Relaxed structures from a DFT study of a free-standing 0.61 nm diameter [110] nanowire of NbAs (I41md); 8 atoms per repeat

They can include metastable forms, forms that only their symmetry keeps from distorting, and reference structures, such as a clean host or a free molecule. Many lattices were held, and may come from another functional.

A wire (4 As and 4 Nb atoms), relaxed in PBEsol:
8
Lattice="4.9062 0 0 0 16.4 0 0 -8.2 14.2028" pbc="T F F"
As 2.916 2.87 5.25
As 0.462 5.956 5.878
Nb 0.468 3.349 5.96
Nb 2.921 5.237 6.345
Nb 3.212 2.963 7.858
Nb 0.759 4.851 8.243
As 0.764 2.244 8.325
As 3.217 5.33 8.953

A wire (4 As and 4 Nb atoms), relaxed in r2SCAN:
8
Lattice="4.9062 0 0 0 16.4 0 0 -8.2 14.2028" pbc="T F F"
As 2.916 2.869 5.222
As 0.462 5.967 5.853
Nb 0.468 3.329 5.968
Nb 2.921 5.252 6.359
Nb 3.212 2.948 7.844
Nb 0.759 4.871 8.235
As 0.764 2.233 8.35
As 3.217 5.331 8.981
